Relaxed crystal structures

Al3BC3 (P63cm), relaxed in r2SCAN:
{"group": "P6_3cm", "cell": {"a": 5.901, "c": 15.854}, "sites": [["Al", "2a", 0, 0, 0], ["Al", "4b", "1/3", "2/3", 0.0288], ["Al", "6c", 0.3201, 0, 0.1442], ["Al", "6c", 0.3474, 0, 0.8894], ["B", "2a", 0, 0, 0.2767], ["B", "4b", "1/3", "2/3", 0.2608], ["C", "2a", 0, 0, 0.186], ["C", "2a", 0, 0, 0.3665], ["C", "4b", "1/3", "2/3", 0.1702], ["C", "4b", "1/3", "2/3", 0.3512], ["C", "6c", 0.3331, 0, 0.0169]]}
